Relaxed point defects in BeZnSn2As4 (I-4)

Each is one defect in a periodic cell, named by the atoms that it adds and removes. Nearby atoms may have rearranged, and its site needn't be the most stable one. Unless it was free, the lattice is the bulk crystal's, which may come from another functional.

One As vacancy (As23Be6Sn12Zn6, charge -1), relaxed in r2SCAN:
47
Lattice="2.8652 -8.5957 -5.777 2.8652 8.5957 -5.777 8.5957 -2.8652 5.777" pbc="T T T"
Zn 5.812 -2.875 -8.619
Zn 5.65 3.018 -8.469
As 4.296 -4.066 -7.149
As 7.333 -1.655 -7.143
As 4.263 1.566 -7.132
Be 2.926 -2.87 -5.824
Be 8.61 -2.922 -5.78
Sn 5.803 -0.084 -5.753
Sn 11.414 -0.003 -5.805
Be 2.908 2.86 -5.793
Sn 5.503 -5.9 -5.544
As 7.375 -4.264 -4.441
As 13.143 -4.245 -4.387
As 4.089 -1.526 -4.37
As 9.809 -1.54 -4.396
As 7.402 1.528 -4.404
As 4.117 4.207 -4.399
Sn 5.321 -8.303 -3.023
Zn 8.58 -5.715 -2.885
Sn 5.809 -2.867 -2.929
Sn 11.468 -2.88 -2.906
Zn 8.599 0 -2.9
Zn 2.943 0.051 -2.876
Sn 5.731 2.834 -2.866
As 10.094 -10.195 -1.431
As 7.069 -6.98 -1.431
As 4.45 -4.469 -1.352
As 10.119 -4.522 -1.375
As 1.406 -1.234 -1.41
As 7.088 -1.2 -1.369
As 10.142 1.209 -1.4
As 7.118 4.502 -1.396
As 4.361 1.27 -1.32
Be 11.186 5.45 -0.302
Be 5.811 -5.745 -0.017
Sn 8.625 -2.841 -0.004
Be 5.696 -0.011 -0.018
Sn 8.6 2.835 -0.007
Sn 2.916 -2.828 0.067
As 10.306 -7.132 1.336
As 6.961 -4.344 1.386
As 10.274 -1.332 1.39
As 6.942 1.339 1.384
As 4.396 -1.193 1.46
Zn 5.675 -2.802 2.843
Sn 8.632 -5.743 2.853
Sn 8.654 0.07 2.893

One Be vacancy (As24Be5Sn12Zn6, charge -2), relaxed in r2SCAN:
47
Lattice="2.8652 -8.5957 -5.777 2.8652 8.5957 -5.777 8.5957 -2.8652 5.777" pbc="T T T"
Zn 5.68 -2.814 -8.724
As 4.232 -4.082 -7.182
As 7.24 -1.636 -7.182
As 4.221 1.636 -7.173
Be 8.603 -2.853 -5.801
Sn 5.73 -0.004 -5.779
Sn 5.681 -5.746 -5.723
As 4.015 -7.381 -4.513
As 13.162 -4.094 -4.473
As 7.38 -4.201 -4.405
As 4.071 -1.517 -4.39
As 9.818 -1.515 -4.388
As 7.366 1.524 -4.381
As 4.086 4.226 -4.406
Zn 2.923 -5.812 -2.959
Sn 5.71 -8.541 -2.92
Zn 8.589 -5.729 -2.888
Sn 5.726 -2.877 -2.889
Sn 11.47 -2.914 -2.9
Zn 8.603 -0.001 -2.885
Sn 5.714 2.884 -2.873
Zn 2.804 -0.056 -2.845
As 7.093 -6.952 -1.363
As 4.379 -4.546 -1.389
As 10.085 -4.51 -1.355
As 7.082 -1.224 -1.375
As 4.343 1.228 -1.38
As 10.101 1.232 -1.376
As 7.107 4.516 -1.377
As 10.212 -10.29 -1.285
As 1.283 -1.203 -1.29
Sn 8.621 -8.635 -0.049
Be 11.466 -5.755 -0.018
Be 5.747 -5.729 0.003
Sn 8.586 -2.864 0.039
Sn 2.871 -2.85 -0.042
Be 5.71 0.002 -0.015
Be 11.46 -0.006 -0.014
Sn 8.634 2.903 0.06
As 10.249 -7.119 1.366
As 6.957 -4.397 1.426
As 4.518 -1.353 1.399
As 10.229 -1.336 1.411
As 6.934 1.363 1.362
Sn 8.67 -5.736 2.905
Zn 5.792 -2.806 2.94
Sn 8.53 -0.004 2.911

One Be vacancy (As24Be5Sn12Zn6, charge -1, atomic moments summing to 0.6 μB), loosely relaxed in r2SCAN:
47
Lattice="2.8652 -8.5957 -5.777 2.8652 8.5957 -5.777 8.5957 -2.8652 5.777" pbc="T T T"
Zn 5.666 -2.8 -8.719
As 4.231 -4.081 -7.171
As 7.229 -1.637 -7.18
As 4.224 1.626 -7.176
Be 8.599 -2.851 -5.802
Sn 5.727 -0.005 -5.77
Sn 11.481 -0.043 -5.795
Be 8.606 2.857 -5.763
Sn 5.737 5.735 -5.763
Sn 5.692 -5.738 -5.721
As 4.017 -7.401 -4.547
As 13.163 -4.091 -4.494
As 7.385 -4.201 -4.397
As 4.071 -1.532 -4.387
As 9.813 -1.522 -4.384
As 7.362 1.521 -4.379
As 4.071 4.222 -4.395
Sn 5.702 -8.537 -2.901
Zn 2.914 -5.821 -2.945
Zn 8.593 -5.73 -2.887
Sn 5.735 -2.874 -2.881
Sn 11.471 -2.92 -2.901
Zn 2.86 0.004 -2.881
Zn 8.599 -0.002 -2.885
Sn 5.717 2.883 -2.872
As 7.096 -6.946 -1.364
As 4.372 -4.547 -1.397
As 10.085 -4.515 -1.356
As 7.088 -1.225 -1.369
As 4.359 1.238 -1.366
As 10.09 1.227 -1.37
As 7.099 4.509 -1.371
As 10.175 -10.292 -1.336
As 1.355 -1.192 -1.35
Be 11.46 -5.755 -0.013
Sn 8.592 -2.865 0.034
Be 5.725 0 -0.011
Be 11.464 -0.001 -0.021
Sn 8.626 2.9 0.066
As 10.256 -7.113 1.38
As 6.946 -4.394 1.408
As 4.518 -1.334 1.405
As 10.236 -1.327 1.396
As 6.932 1.359 1.373
Sn 8.629 -5.735 2.916
Zn 5.757 -2.844 2.923
Sn 8.549 0.002 2.905

One Zn vacancy (As24Be6Sn12Zn5, charge -2), relaxed in r2SCAN:
47
Lattice="2.8652 -8.5957 -5.777 2.8652 8.5957 -5.777 8.5957 -2.8652 5.777" pbc="T T T"
Zn 5.736 -2.855 -8.66
As 4.372 1.753 -7.241
As 4.23 -4.092 -7.15
As 7.237 -1.625 -7.146
Be 2.917 -8.557 -5.758
Be 8.597 -2.859 -5.783
Sn 5.678 0.024 -5.787
Be 2.916 2.834 -5.833
Sn 5.697 -5.779 -5.741
As 7.365 -4.217 -4.404
As 13.108 -4.182 -4.373
As 4.086 -1.551 -4.391
As 9.838 -1.515 -4.399
As 7.373 1.516 -4.402
As 4.082 4.224 -4.4
As 3.989 -7.13 -4.303
Sn 5.675 -8.556 -2.932
Zn 8.594 -5.723 -2.894
Zn 2.869 -0.031 -2.894
Zn 8.602 -0.005 -2.905
Sn 5.729 2.869 -2.894
Sn 5.683 -2.942 -2.846
Sn 11.501 -2.794 -2.823
As 4.221 -4.63 -1.486
As 10.105 -10.236 -1.368
As 7.075 -6.949 -1.393
As 10.112 -4.51 -1.381
As 1.362 -1.23 -1.364
As 7.088 -1.242 -1.4
As 4.377 1.214 -1.384
As 10.118 1.227 -1.389
As 7.096 4.509 -1.375
Be 5.686 -5.698 -0.061
Sn 8.626 -8.535 0.029
Be 11.417 -5.777 0.021
Sn 2.916 -2.9 -0.029
Sn 8.592 -2.875 0.002
Be 5.744 -0.013 -0.021
Sn 8.625 2.875 0.015
As 6.931 -4.387 1.375
As 10.26 -1.355 1.367
As 4.503 -1.332 1.388
As 6.96 1.347 1.378
As 10.328 -7.19 1.481
Sn 8.643 -5.748 2.84
Zn 5.736 -2.852 2.882
Sn 8.611 -0.007 2.888

One Zn vacancy (As24Be6Sn12Zn5, charge -1, atomic moments summing to 0.6 μB), loosely relaxed in r2SCAN:
47
Lattice="2.8652 -8.5957 -5.777 2.8652 8.5957 -5.777 8.5957 -2.8652 5.777" pbc="T T T"
Zn 5.744 -2.85 -8.665
Sn 8.544 0.048 -8.656
As 4.387 1.743 -7.257
As 4.24 -4.091 -7.166
As 7.228 -1.626 -7.136
Be 2.866 -2.893 -5.78
Be 8.604 -2.858 -5.782
Sn 5.68 0.029 -5.77
Be 2.928 2.833 -5.829
Sn 5.725 -5.738 -5.749
As 4.006 -7.173 -4.378
As 7.376 -4.204 -4.388
As 13.097 -4.197 -4.375
As 4.088 -1.546 -4.383
As 9.83 -1.523 -4.388
As 7.373 1.519 -4.396
As 4.077 4.218 -4.398
Zn 8.604 -5.725 -2.897
Zn 2.87 -0.023 -2.892
Zn 8.598 -0.007 -2.903
Sn 5.727 2.866 -2.893
Sn 5.686 -2.931 -2.84
Sn 11.503 -2.801 -2.824
As 4.211 -4.623 -1.495
As 10.091 -10.232 -1.393
As 7.086 -6.926 -1.378
As 10.108 -4.514 -1.377
As 1.375 -1.222 -1.355
As 7.086 -1.238 -1.392
As 4.373 1.211 -1.377
As 10.112 1.214 -1.382
As 7.092 4.505 -1.376
Be 11.447 -11.447 -0.002
Sn 8.607 -8.566 0.026
Be 5.675 -5.694 -0.048
Sn 2.908 -2.907 -0.011
Sn 8.602 -2.865 0.006
Be 5.742 -0.013 -0.014
Sn 8.616 2.869 0.015
As 10.327 -7.163 1.427
As 6.942 -4.387 1.367
As 10.273 -1.355 1.368
As 4.489 -1.326 1.387
As 6.957 1.344 1.378
Sn 8.634 -5.752 2.886
Zn 5.725 -2.863 2.885
Sn 8.616 -0.007 2.875

One Sn vacancy (As24Be6Sn11Zn6, charge -4), loosely relaxed in r2SCAN:
47
Lattice="2.8652 -8.5957 -5.777 2.8652 8.5957 -5.777 8.5957 -2.8652 5.777" pbc="T T T"
Zn 5.867 -2.803 -8.56
Sn 8.52 -0.122 -8.566
Zn 5.618 2.798 -8.56
As 4.23 -4.083 -7.145
As 7.13 -1.515 -6.943
As 4.351 1.514 -6.937
Be 8.548 -2.862 -5.859
Be 2.919 2.87 -5.87
Sn 5.739 -5.762 -5.767
Sn 5.742 5.703 -5.766
Be 2.874 8.58 -5.762
Be 2.877 -2.826 -5.737
Sn 11.425 -0.01 -5.737
Be 8.574 2.803 -5.738
As 4.225 -1.409 -4.605
As 7.208 1.402 -4.616
As 7.36 -4.212 -4.386
As 9.782 -1.562 -4.39
As 4.069 4.217 -4.371
As 4.086 -7.266 -4.349
As 13.114 -4.197 -4.324
Sn 5.603 -2.814 -2.984
Zn 2.935 -0.112 -3.02
Zn 8.52 0.116 -3.03
Sn 5.834 2.81 -3
Zn 8.595 -5.735 -2.895
Zn 8.583 5.726 -2.901
Sn 11.528 -2.726 -2.79
As 7.086 -1.226 -1.458
As 10.099 -10.244 -1.371
As 7.08 -6.972 -1.402
As 4.392 -4.529 -1.38
As 10.119 -4.504 -1.405
As 1.385 -1.21 -1.388
As 4.379 1.221 -1.444
As 10.087 1.215 -1.4
As 7.064 4.51 -1.382
Be 5.742 -0.006 -0.069
Sn 8.594 -2.853 -0.028
Sn 8.621 2.906 -0.001
As 10.259 -7.083 1.385
As 6.947 -4.39 1.366
As 4.512 -1.322 1.369
As 10.261 -1.331 1.356
As 6.961 1.342 1.363
Sn 8.603 -5.729 2.887
Sn 8.615 -0.006 2.889

One Sn vacancy (As24Be6Sn11Zn6, charge -2, atomic moments summing to 1.1 μB), loosely relaxed in r2SCAN:
47
Lattice="2.8652 -8.5957 -5.777 2.8652 8.5957 -5.777 8.5957 -2.8652 5.777" pbc="T T T"
Zn 5.762 -2.831 -8.584
Sn 8.558 -0.051 -8.599
Zn 5.704 2.85 -8.62
As 4.208 -4.099 -7.128
As 7.226 -1.634 -7.032
As 4.291 1.674 -7.028
Sn 5.749 -5.756 -5.772
Be 8.588 2.848 -5.792
Sn 5.74 5.714 -5.776
Be 8.606 -2.896 -5.745
Be 2.88 -2.83 -5.721
Sn 11.451 -0.006 -5.744
As 4.248 -1.398 -4.641
As 7.254 1.441 -4.616
As 4.088 -7.26 -4.37
As 7.359 -4.223 -4.368
As 13.119 -4.202 -4.359
As 9.822 -1.54 -4.358
As 4.073 4.238 -4.355
Sn 5.62 -2.79 -2.998
Zn 2.945 -0.116 -3.022
Zn 8.494 0.064 -2.998
Sn 5.778 2.786 -2.983
Zn 8.605 -5.738 -2.894
Sn 11.462 2.863 -2.884
Zn 8.59 5.721 -2.897
Sn 11.523 -2.802 -2.786
As 10.096 -10.248 -1.374
As 7.103 -6.959 -1.386
As 4.405 -4.489 -1.397
As 10.11 -4.52 -1.378
As 1.389 -1.218 -1.4
As 7.063 -1.226 -1.433
As 4.364 1.196 -1.432
As 10.071 1.199 -1.412
As 7.054 4.494 -1.412
Sn 8.575 -2.858 -0.029
Be 0.016 -0.007 -0.007
Be 5.728 -0.006 -0.046
Be 11.448 0.021 0.019
Sn 8.603 2.886 0.013
As 10.25 -7.079 1.395
As 6.942 -4.395 1.377
As 10.235 -1.363 1.382
As 4.508 -1.34 1.387
As 6.951 1.34 1.369
Sn 8.604 -0.009 2.89

One Sn vacancy (As24Be6Sn11Zn6, charge -3, atomic moments summing to 0.6 μB), relaxed in r2SCAN:
47
Lattice="2.8652 -8.5957 -5.777 2.8652 8.5957 -5.777 8.5957 -2.8652 5.777" pbc="T T T"
Zn 5.772 -2.829 -8.606
Sn 8.55 -0.074 -8.592
Zn 5.67 2.817 -8.577
As 4.21 -4.089 -7.136
As 7.184 -1.626 -7.05
As 4.347 1.555 -6.977
Sn 5.743 -5.754 -5.773
Be 8.568 -2.875 -5.784
Be 2.897 2.858 -5.807
Sn 5.746 5.706 -5.773
Be 2.876 -2.814 -5.725
Sn 11.44 -0.007 -5.737
Be 8.577 2.811 -5.725
As 4.244 -1.401 -4.625
As 7.195 1.402 -4.628
As 4.087 -7.259 -4.361
As 7.35 -4.214 -4.371
As 13.098 -4.191 -4.352
As 9.792 -1.541 -4.373
As 4.08 4.22 -4.371
Sn 5.604 -2.799 -2.979
Zn 2.947 -0.11 -3.018
Zn 8.51 0.115 -3.021
Sn 5.824 2.801 -2.987
Zn 8.596 -5.737 -2.89
Zn 8.59 5.725 -2.895
Sn 11.517 -2.749 -2.794
As 10.1 -10.245 -1.369
As 7.087 -6.962 -1.382
As 4.407 -4.518 -1.375
As 10.112 -4.503 -1.395
As 1.394 -1.213 -1.392
As 7.075 -1.211 -1.449
As 4.375 1.217 -1.438
As 10.088 1.205 -1.401
As 7.05 4.523 -1.388
Be 5.734 -0.001 -0.058
Sn 8.581 -2.849 -0.033
Be 0.017 -0.013 0.002
Sn 8.608 2.896 -0.005
As 10.266 -7.086 1.396
As 6.951 -4.39 1.378
As 4.514 -1.332 1.377
As 10.25 -1.347 1.368
As 6.954 1.345 1.366
Sn 8.61 -5.733 2.892
Sn 8.606 -0.006 2.888

One Sn vacancy (As24Be6Sn11Zn6, charge -1, atomic moments summing to 1.6 μB), relaxed in r2SCAN:
47
Lattice="2.8652 -8.5957 -5.777 2.8652 8.5957 -5.777 8.5957 -2.8652 5.777" pbc="T T T"
Zn 5.788 -2.816 -8.602
Sn 8.547 -0.052 -8.607
Zn 5.701 2.819 -8.627
As 4.23 -4.103 -7.169
As 7.21 -1.609 -7.023
As 4.284 1.633 -7.025
Sn 5.736 -5.746 -5.767
Be 8.601 -2.884 -5.761
Sn 11.456 -0.003 -5.764
Sn 5.74 5.717 -5.773
As 4.107 -1.455 -4.525
As 7.355 1.482 -4.503
As 4.084 -7.264 -4.38
As 7.372 -4.22 -4.383
As 13.127 -4.207 -4.373
As 9.837 -1.541 -4.38
As 4.074 4.231 -4.372
Sn 5.676 -2.812 -2.969
Zn 2.903 -0.014 -2.959
Zn 8.55 0.01 -2.952
Sn 5.761 2.82 -2.954
Zn 8.603 -5.738 -2.902
Zn 8.585 5.729 -2.898
Sn 11.529 -2.805 -2.814
As 10.097 -10.248 -1.38
As 7.102 -6.961 -1.399
As 4.382 -4.493 -1.417
As 10.107 -4.509 -1.4
As 1.386 -1.23 -1.41
As 7.071 -1.226 -1.41
As 4.372 1.217 -1.406
As 10.088 1.207 -1.407
As 7.065 4.507 -1.407
Be 5.724 -5.745 -0.051
Be 11.464 -5.741 -0.037
Sn 8.575 -2.877 -0.022
Be 0.017 -0.008 -0.019
Be 5.726 -0.006 -0.032
Be 11.451 0.008 0.011
Sn 8.605 2.887 0.011
As 10.264 -7.087 1.39
As 6.925 -4.397 1.379
As 4.502 -1.341 1.39
As 10.213 -1.347 1.37
As 6.947 1.347 1.363
Sn 8.597 -5.737 2.873
Sn 8.584 -0.003 2.884

One interstitial As atom (As25Be6Sn12Zn6, charge +1), relaxed in r2SCAN:
49
Lattice="2.8652 -8.5957 -5.777 2.8652 8.5957 -5.777 8.5957 -2.8652 5.777" pbc="T T T"
Sn 8.583 -0.06 -8.649
Zn 5.715 -2.925 -7.673
As 4.236 1.548 -7.25
As 7.36 -1.533 -6.887
As 4.074 -4.32 -6.721
Sn 11.467 -0.038 -5.781
Be 8.573 2.854 -5.805
Be 8.649 -2.913 -5.7
Sn 5.696 0.063 -5.679
Sn 5.78 -5.874 -5.585
As 12.956 -4.132 -4.829
As 4.16 4.097 -4.838
As 9.87 -1.577 -4.36
As 4.09 -1.526 -4.353
As 7.328 1.59 -4.352
As 4.043 -7.354 -4.337
As 7.42 -4.255 -4.338
As 2.154 5.137 -4.03
Zn 8.545 -0.047 -2.978
Zn 2.865 -5.749 -2.91
Sn 11.5 -2.995 -2.911
Sn 5.758 -2.883 -2.895
Zn 2.876 0.023 -2.934
Sn 5.606 2.941 -2.922
Sn 11.385 2.859 -2.926
Zn 8.588 -5.784 -2.844
As 10.12 -10.199 -1.476
As 1.347 -1.201 -1.494
As 10.023 1.182 -1.506
As 6.974 4.603 -1.504
As 7.063 -6.994 -1.365
As 10.117 -4.588 -1.359
As 4.383 -4.531 -1.428
As 7.096 -1.231 -1.398
As 4.357 1.221 -1.395
Be 11.373 -0.136 -0.238
Sn 8.406 2.821 -0.242
Sn 2.941 -2.763 -0.145
Be 5.748 0.01 -0.053
Sn 8.606 -2.881 -0.023
Be 11.378 -5.726 0.139
As 6.92 -4.373 1.334
As 10.27 -1.36 1.318
As 10.182 -7.107 1.436
As 4.522 -1.32 1.351
As 6.918 1.36 1.358
Zn 5.743 -2.846 2.834
Sn 8.673 0.08 2.822
Be 8.667 -2.792 5.612

One interstitial As atom (As25Be6Sn12Zn6, charge +3), loosely relaxed in r2SCAN:
49
Lattice="2.8652 -8.5957 -5.777 2.8652 8.5957 -5.777 8.5957 -2.8652 5.777" pbc="T T T"
Zn 5.689 -2.901 -8.556
Zn 5.659 2.967 -8.611
As 4.179 -4.062 -7.096
As 7.261 -1.565 -7.121
As 4.253 1.731 -7.089
Sn 5.789 -5.678 -5.807
Be 8.632 -2.864 -5.791
Be 2.869 -2.783 -5.76
Sn 5.718 0.049 -5.716
As 3.918 7.392 -4.517
As 4.064 -7.155 -4.368
As 7.394 -4.154 -4.399
As 12.893 -4.141 -4.421
As 4.061 -1.477 -4.357
As 9.783 -1.463 -4.408
As 7.377 1.574 -4.39
As 4.088 4.274 -4.424
Zn 8.657 -5.617 -2.903
Sn 5.768 -2.792 -2.906
Zn 8.548 0.032 -2.906
Zn 2.906 0.124 -2.906
Sn 5.736 2.926 -2.895
Sn 11.377 2.873 -2.901
Sn 11.389 -2.68 -2.772
Sn 5.851 -8.457 -2.749
As 10.017 -10.129 -1.48
As 4.509 -4.565 -1.465
As 10.122 -4.439 -1.353
As 1.401 -1.249 -1.426
As 7.092 -1.175 -1.365
As 10.095 1.195 -1.399
As 4.399 1.271 -1.391
As 7.104 4.562 -1.404
As 7.212 -6.811 -1.316
Be 11.292 -11.305 -0.16
Sn 3.013 -2.963 -0.082
Sn 8.517 2.791 -0.105
Be 5.774 -5.708 0.018
Sn 8.59 -2.809 0.026
Be 5.741 0.049 -0.036
Be 11.44 0.037 0.01
Sn 8.616 -8.537 0.055
As 10.259 -6.989 1.405
As 6.928 -4.314 1.382
As 4.48 -1.257 1.355
As 10.233 -1.292 1.396
As 6.904 1.395 1.395
Zn 5.675 -2.813 2.828
Sn 8.595 0.079 2.859

One interstitial As atom (As25Be6Sn12Zn6, charge -1), loosely relaxed in r2SCAN:
49
Lattice="2.8652 -8.5957 -5.777 2.8652 8.5957 -5.777 8.5957 -2.8652 5.777" pbc="T T T"
Be 5.732 0.003 -11.538
Zn 5.777 -2.807 -8.677
Sn 8.604 0.007 -8.629
As 4.29 -4.063 -7.197
As 7.293 -1.672 -7.125
As 4.167 1.798 -7.074
Be 2.964 -2.825 -5.859
Be 8.587 -2.92 -5.805
Sn 5.764 0.038 -5.84
Sn 5.731 -5.726 -5.749
Sn 11.481 0.017 -5.732
Be 8.575 2.87 -5.745
Sn 5.71 5.713 -5.724
Be 2.794 2.893 -5.624
As 9.786 -1.583 -4.452
As 4.068 -7.242 -4.359
As 7.37 -4.207 -4.358
As 4.129 -1.484 -4.416
As 7.406 1.508 -4.37
As 4.141 4.164 -4.271
As 13.091 -4.042 -4.223
Zn 8.462 -0.118 -2.968
Zn 2.834 -5.681 -2.898
Sn 5.699 -2.856 -2.868
Zn 2.903 -0.018 -2.873
Zn 8.542 -5.712 -2.802
Sn 11.433 -2.726 -2.785
Sn 5.832 2.838 -2.812
As 10.579 0.637 -2.153
As 4.358 -4.519 -1.357
As 10.111 -4.476 -1.365
As 1.372 -1.213 -1.38
As 4.382 1.222 -1.354
As 10.127 -10.225 -1.341
As 7.062 -6.941 -1.309
As 7.058 -1.212 -1.349
As 7.091 4.557 -1.349
As 10.598 2.125 -0.229
Sn 8.578 -2.857 0.027
Be 5.691 -0.013 0.018
Sn 8.373 3.046 0.304
As 10.382 -7.023 1.262
As 6.914 -4.355 1.393
As 4.513 -1.351 1.421
As 10.207 -1.374 1.443
As 6.801 1.303 1.49
Sn 8.669 -5.723 2.756
Zn 5.762 -2.836 2.935
Sn 8.581 0.031 2.911

One interstitial As atom (As25Be6Sn12Zn6, charge -3), loosely relaxed in r2SCAN:
49
Lattice="2.8652 -8.5957 -5.777 2.8652 8.5957 -5.777 8.5957 -2.8652 5.777" pbc="T T T"
Zn 5.821 -2.808 -8.512
As 4.255 1.725 -7.087
As 4.335 -4.072 -7.007
As 7.366 -1.635 -7.043
Be 8.695 -2.9 -5.771
Sn 5.762 0.023 -5.758
Be 2.943 -2.834 -5.742
Be 8.53 2.859 -5.709
Sn 5.666 5.738 -5.671
Sn 5.808 -5.719 -5.641
As 9.919 -1.57 -4.445
As 3.873 4.244 -4.434
As 4.119 -7.277 -4.341
As 7.484 -4.176 -4.32
As 4.1 -1.473 -4.338
As 7.331 1.543 -4.314
As 13.344 -4.08 -4.221
As 11.432 -5.724 -4.063
Zn 8.712 -0.058 -2.988
Sn 5.605 3.01 -2.96
Zn 2.888 -5.721 -2.889
Sn 11.568 -2.82 -2.85
Zn 2.819 0.06 -2.884
Sn 11.47 2.853 -2.884
Sn 5.809 -8.589 -2.834
Zn 8.656 -5.684 -2.815
Sn 5.745 -2.87 -2.85
As 10.192 1.134 -1.48
As 7.058 4.573 -1.467
As 10.247 -10.207 -1.385
As 1.364 -1.218 -1.396
As 7.174 -1.232 -1.424
As 4.343 1.291 -1.419
As 7.068 -6.89 -1.261
As 4.35 -4.503 -1.344
As 10.164 -4.463 -1.31
Sn 7.824 2.106 -0.592
Be 5.856 0.161 -0.212
Sn 8.675 -8.597 -0.031
Be 0.054 0.009 -0.02
Be 11.412 -0.032 -0.038
Sn 8.585 -2.88 0.075
As 4.585 -1.267 1.337
As 10.288 -7.05 1.376
As 6.903 -4.389 1.436
As 10.2 -1.292 1.382
As 6.287 0.799 1.869
Sn 8.647 0.252 2.817
Zn 5.775 -2.774 2.927

One interstitial As atom (As25Be6Sn12Zn6, charge +2, atomic moments summing to 0.6 μB), relaxed in r2SCAN:
49
Lattice="2.8652 -8.5957 -5.777 2.8652 8.5957 -5.777 8.5957 -2.8652 5.777" pbc="T T T"
Zn 5.771 -2.88 -7.707
As 4.239 1.595 -7.238
As 4.047 -4.325 -6.869
As 7.386 -1.471 -6.911
Sn 11.467 -0.02 -5.78
Be 8.639 -2.887 -5.696
Sn 5.696 0.095 -5.676
Sn 5.785 -5.848 -5.643
As 12.979 -4.168 -4.711
As 4.196 4.082 -4.739
As 4.043 -7.314 -4.36
As 7.406 -4.241 -4.356
As 9.873 -1.555 -4.361
As 4.093 -1.521 -4.383
As 7.358 1.591 -4.348
As 2.068 4.993 -4.036
Zn 8.553 -0.047 -2.957
Sn 5.749 -8.6 -2.907
Zn 8.585 -5.777 -2.864
Zn 2.871 -5.731 -2.912
Sn 11.478 -2.954 -2.877
Sn 5.74 -2.88 -2.898
Zn 2.863 0.001 -2.942
Sn 5.653 2.894 -2.87
As 1.354 -1.21 -1.474
As 10.033 1.211 -1.49
As 6.978 4.616 -1.478
As 10.086 -10.263 -1.416
As 7.074 -6.97 -1.365
As 10.101 -4.572 -1.38
As 4.373 -4.526 -1.415
As 7.089 -1.231 -1.406
As 4.347 1.19 -1.401
Be 11.374 -0.107 -0.2
Sn 8.4 2.84 -0.221
Sn 2.938 -2.765 -0.12
Be 0.077 0.031 -0.125
Be 5.738 -0.009 -0.058
Be 5.712 -5.73 -0.027
Sn 8.588 -2.89 -0.038
Be 11.4 -5.698 0.075
As 6.929 -4.382 1.337
As 10.257 -1.381 1.314
As 6.899 1.347 1.349
As 10.223 -7.1 1.399
As 4.53 -1.329 1.361
Sn 8.557 -5.733 2.839
Zn 5.739 -2.871 2.829
Sn 8.575 -0.044 2.797

One interstitial As atom (As25Be6Sn12Zn6, charge -2, atomic moments summing to 0.5 μB), loosely relaxed in r2SCAN:
49
Lattice="2.8652 -8.5957 -5.777 2.8652 8.5957 -5.777 8.5957 -2.8652 5.777" pbc="T T T"
As 4.953 -0.942 -9.816
Sn 8.611 -0.034 -8.615
Zn 5.84 -2.842 -8.456
As 4.31 -4.129 -7.007
As 7.383 -1.669 -6.999
As 4.214 1.84 -7.037
Be 2.924 -2.852 -5.776
Sn 5.74 0.048 -5.806
Be 8.692 -2.897 -5.707
Be 8.562 2.857 -5.746
Sn 5.61 5.67 -5.738
Sn 5.822 -5.729 -5.641
As 4.074 -1.47 -4.386
As 9.88 -1.54 -4.402
As 4.132 -7.233 -4.342
As 7.453 -4.174 -4.315
As 7.352 1.535 -4.342
As 3.918 4.24 -4.343
As 11.906 -5.617 -3.944
Zn 8.593 -0.063 -2.955
Zn 8.607 -5.76 -2.875
Zn 2.864 -5.701 -2.882
Sn 5.709 -2.846 -2.892
Zn 2.81 0.026 -2.903
Sn 11.424 2.838 -2.887
Sn 5.641 2.907 -2.912
Sn 11.577 -2.705 -2.813
As 10.207 -4.524 -1.467
As 10.158 1.066 -1.479
As 10.155 -10.191 -1.421
As 4.358 -4.501 -1.357
As 1.332 -1.232 -1.395
As 7.088 -1.249 -1.384
As 4.327 1.209 -1.387
As 6.989 4.586 -1.441
As 7.082 -6.939 -1.331
Sn 8.107 2.416 -0.41
Be 5.569 -0.181 -0.099
Be 0.056 0.075 -0.06
Sn 8.636 -8.593 0.003
Sn 8.615 -2.926 -0.013
Be 11.388 0.022 0.058
As 10.266 -7.038 1.374
As 6.916 -4.385 1.399
As 4.422 -1.435 1.36
As 10.178 -1.334 1.386
As 6.575 1.093 1.407
Sn 8.611 0.183 2.806
Zn 5.737 -2.844 2.903

One interstitial Sn atom (As24Be6Sn13Zn6, charge +4), loosely relaxed in r2SCAN:
49
Lattice="2.8652 -8.5957 -5.777 2.8652 8.5957 -5.777 8.5957 -2.8652 5.777" pbc="T T T"
Sn 8.584 0.006 -8.652
Zn 5.736 2.855 -8.657
Zn 5.802 -2.812 -8.599
As 4.334 -4.083 -7.134
As 7.263 -1.595 -7.093
As 4.261 1.733 -7.078
Be 2.893 -8.538 -5.758
Sn 5.762 -5.795 -5.774
Be 8.606 -2.791 -5.754
Sn 11.461 0.011 -5.754
Sn 5.762 0.053 -5.745
Be 3.006 2.948 -5.682
As 7.389 -4.216 -4.466
As 4.02 -1.487 -4.508
As 4.1 -7.229 -4.374
As 7.375 1.584 -4.355
As 9.863 -1.516 -4.348
As 4.144 4.278 -4.287
As 13.244 -4.045 -4.221
Sn 5.531 -3.044 -3.121
Zn 8.559 -0.019 -3.035
Zn 8.436 -5.609 -2.812
Sn 11.512 -2.762 -2.79
Zn 2.969 -0.166 -2.779
Sn 5.768 2.907 -2.82
As 10.185 -4.591 -1.474
As 7.089 -6.973 -1.372
As 4.361 -4.531 -1.357
As 6.916 -1.485 -1.447
As 4.41 1.201 -1.399
As 10.069 -10.278 -1.325
As 1.335 -1.22 -1.337
As 7.073 4.611 -1.349
As 10.337 1.562 -1.21
Sn 8.563 0.037 -0.22
Be 11.485 -5.795 -0.07
Sn 8.535 -3.155 -0.06
Be 5.744 -5.762 -0.034
Sn 2.889 -2.859 0.025
Be 5.627 -0.106 -0.041
Sn 8.691 3.246 0.133
As 10.309 -7.109 1.34
As 10.141 -1.38 1.339
As 6.849 -4.432 1.425
As 4.506 -1.346 1.424
As 7.054 1.417 1.408
Sn 8.73 -5.624 2.71
Zn 5.726 -2.829 2.903
Sn 8.607 -0.002 3.095
